Relaxed crystal structures

YInTe2 (R-3m), relaxed in HSEsol:
{"group": "R-3m", "cell": {"a": 4.343, "c": 24.017}, "sites": [["Y", "3a", 0, 0, 0], ["In", "3b", 0, 0, 0.5], ["Te", "6c", 0, 0, 0.2599]]}

Y7In8AlTe16 (R-3m), relaxed in HSEsol:
{"group": "R-3m", "cell": {"a": 8.65, "c": 47.547}, "sites": [["Y", "3a", 0, 0, 0], ["Y", "9d", 0.5, 0, 0.5], ["Y", "9e", 0.5, 0, 0], ["In", "6c", 0, 0, 0.2491], ["In", "18h", 0.1658, 0.8342, 0.5826], ["Al", "3b", 0, 0, 0.5], ["Te", "6c", 0, 0, 0.1295], ["Te", "6c", 0, 0, 0.3704], ["Te", "18h", 0.156, 0.844, 0.4654], ["Te", "18h", 0.1663, 0.8337, 0.704]]}

Y7CuIn8Te16 (Cm), relaxed in HSEsol:
{"group": "Cm", "cell": {"a": 15.174, "b": 8.736, "c": 16.271, "beta": 107.82}, "sites": [["Y", "2a", 0, 0, 0], ["Y", "2a", 0.0037, 0, 0.5129], ["Y", "2a", 0.5005, 0, 0.5041], ["Y", "4b", 0.2492, 0.2485, 0.5025], ["Y", "4b", 0.2515, 0.2441, 0.002], ["Cu", "2a", 0.6127, 0, 0.0287], ["In", "2a", 0.2504, 0, 0.7523], ["In", "2a", 0.2542, 0, 0.2385], ["In", "2a", 0.7515, 0, 0.2536], ["In", "2a", 0.7783, 0, 0.784], ["In", "4b", 0.0007, 0.2529, 0.753], ["In", "4b", 0.4999, 0.2479, 0.2483], ["Te", "2a", 0.1259, 0, 0.3956], ["Te", "2a", 0.1289, 0, 0.8884], ["Te", "2a", 0.3701, 0, 0.6144], ["Te", "2a", 0.3733, 0, 0.1098], ["Te", "2a", 0.6293, 0, 0.3911], ["Te", "2a", 0.6378, 0, 0.8791], ["Te", "2a", 0.8637, 0, 0.6222], ["Te", "2a", 0.8701, 0, 0.1121], ["Te", "4b", 0.1189, 0.252, 0.1096], ["Te", "4b", 0.1256, 0.258, 0.6208], ["Te", "4b", 0.3787, 0.251, 0.8849], ["Te", "4b", 0.3835, 0.2558, 0.3958]]}

Y7CdIn8Te16 (R-3m), relaxed in HSEsol:
{"group": "R-3m", "cell": {"a": 8.684, "c": 47.023}, "sites": [["Y", "3a", 0, 0, 0], ["Y", "9d", 0.5, 0, 0.5], ["Y", "9e", 0.5, 0, 0], ["Cd", "3b", 0, 0, 0.5], ["In", "6c", 0, 0, 0.2466], ["In", "18h", 0.1658, 0.8342, 0.5827], ["Te", "6c", 0, 0, 0.1291], ["Te", "6c", 0, 0, 0.3707], ["Te", "18h", 0.1657, 0.8343, 0.463], ["Te", "18h", 0.1662, 0.8338, 0.7041]]}

Y7In8GeTe16 (R-3m), relaxed in r2SCAN:
{"group": "R-3m", "cell": {"a": 8.815, "c": 47.472}, "sites": [["Y", "3a", 0, 0, 0], ["Y", "9d", 0.5, 0, 0.5], ["Y", "9e", 0.5, 0, 0], ["In", "6c", 0, 0, 0.2452], ["In", "18h", 0.1655, 0.8345, 0.5825], ["Ge", "3b", 0, 0, 0.5], ["Te", "6c", 0, 0, 0.1293], ["Te", "6c", 0, 0, 0.3704], ["Te", "18h", 0.1643, 0.8357, 0.4638], ["Te", "18h", 0.1663, 0.8337, 0.7039]]}

Y7MnIn8Te16 (R-3m), relaxed in HSEsol:
{"group": "R-3m", "cell": {"a": 8.696, "c": 46.843}, "sites": [["Y", "3a", 0, 0, 0], ["Y", "9d", 0.5, 0, 0.5], ["Y", "9e", 0.5, 0, 0], ["Mn", "3b", 0, 0, 0.5], ["In", "6c", 0, 0, 0.2465], ["In", "18h", 0.1652, 0.8348, 0.5824], ["Te", "6c", 0, 0, 0.1289], ["Te", "6c", 0, 0, 0.3708], ["Te", "18h", 0.1621, 0.8379, 0.464], ["Te", "18h", 0.1661, 0.8339, 0.7041]]}

Y7BeIn8Te16 (C2), relaxed in r2SCAN:
{"group": "C2", "cell": {"a": 15.038, "b": 8.893, "c": 16.643, "beta": 107.33}, "sites": [["Y", "2a", 0, 0, 0], ["Y", "2a", 0, 0.4994, 0], ["Y", "2b", 0, 0.983, 0.5], ["Y", "4c", 0.2487, 0.7396, 0.5036], ["Y", "4c", 0.2489, 0.7478, 0.9989], ["Be", "2b", 0, 0.3854, 0.5], ["In", "4c", 0.0015, 0.248, 0.255], ["In", "4c", 0.002, 0.7345, 0.2572], ["In", "4c", 0.2458, 0.4962, 0.2555], ["In", "4c", 0.2468, 0.4949, 0.7468], ["Te", "4c", 0.1056, 0.4896, 0.4144], ["Te", "4c", 0.1181, 0.2371, 0.608], ["Te", "4c", 0.1178, 0.7512, 0.1082], ["Te", "4c", 0.1199, 0.2488, 0.1122], ["Te", "4c", 0.1305, 0.4954, 0.8888], ["Te", "4c", 0.1313, 0.7609, 0.6218], ["Te", "4c", 0.1305, 0.9869, 0.3882], ["Te", "4c", 0.1313, 0.9992, 0.8857]]}

Y7In8VTe16 (R-3m), relaxed in HSEsol:
{"group": "R-3m", "cell": {"a": 8.67, "c": 46.9}, "sites": [["Y", "3a", 0, 0, 0], ["Y", "9d", 0.5, 0, 0.5], ["Y", "9e", 0.5, 0, 0], ["In", "6c", 0, 0, 0.2467], ["In", "18h", 0.1647, 0.8353, 0.5821], ["V", "3b", 0, 0, 0.5], ["Te", "6c", 0, 0, 0.1288], ["Te", "6c", 0, 0, 0.3708], ["Te", "18h", 0.1594, 0.8406, 0.4645], ["Te", "18h", 0.1662, 0.8338, 0.7042]]}

Y7ScIn8Te16 (R-3m), relaxed in HSEsol:
{"group": "R-3m", "cell": {"a": 8.645, "c": 47.711}, "sites": [["Y", "3a", 0, 0, 0], ["Y", "9d", 0.5, 0, 0.5], ["Y", "9e", 0.5, 0, 0], ["Sc", "3b", 0, 0, 0.5], ["In", "6c", 0, 0, 0.2491], ["In", "18h", 0.166, 0.834, 0.5829], ["Te", "6c", 0, 0, 0.1295], ["Te", "6c", 0, 0, 0.3703], ["Te", "18h", 0.161, 0.839, 0.4642], ["Te", "18h", 0.1666, 0.8334, 0.7038]]}

Y7In8GaTe16 (R-3m), relaxed in HSEsol:
{"group": "R-3m", "cell": {"a": 8.693, "c": 46.525}, "sites": [["Y", "3a", 0, 0, 0], ["Y", "9d", 0.5, 0, 0.5], ["Y", "9e", 0.5, 0, 0], ["In", "6c", 0, 0, 0.243], ["In", "18h", 0.1657, 0.8343, 0.5826], ["Ga", "3b", 0, 0, 0.5], ["Te", "6c", 0, 0, 0.1289], ["Te", "6c", 0, 0, 0.371], ["Te", "18h", 0.1654, 0.8346, 0.7044], ["Te", "18h", 0.1659, 0.8341, 0.2043]]}

Y7ZnIn8Te16 (Cm), relaxed in HSEsol:
{"group": "Cm", "cell": {"a": 14.918, "b": 8.705, "c": 16.463, "beta": 107.16}, "sites": [["Y", "2a", 0, 0, 0], ["Y", "2a", 0.0049, 0, 0.506], ["Y", "2a", 0.4998, 0, 0.0007], ["Y", "4b", 0.2495, 0.2494, 0.5036], ["Y", "4b", 0.2511, 0.2495, 0.0011], ["Zn", "2a", 0.4594, 0, 0.4602], ["In", "2a", 0.2491, 0, 0.2505], ["In", "2a", 0.2516, 0, 0.7324], ["In", "2a", 0.7419, 0, 0.2518], ["In", "2a", 0.7478, 0, 0.7479], ["In", "4b", 0.0009, 0.2509, 0.2543], ["In", "4b", 0.0013, 0.2524, 0.7486], ["Te", "2a", 0.1306, 0, 0.3897], ["Te", "2a", 0.1324, 0, 0.8875], ["Te", "2a", 0.3709, 0, 0.1143], ["Te", "2a", 0.3869, 0, 0.5979], ["Te", "2a", 0.6154, 0, 0.4042], ["Te", "2a", 0.6313, 0, 0.8901], ["Te", "2a", 0.8697, 0, 0.1159], ["Te", "2a", 0.8707, 0, 0.6146], ["Te", "4b", 0.1199, 0.2494, 0.1129], ["Te", "4b", 0.1249, 0.2441, 0.6172], ["Te", "4b", 0.3761, 0.2602, 0.3868], ["Te", "4b", 0.3813, 0.2503, 0.8905]]}
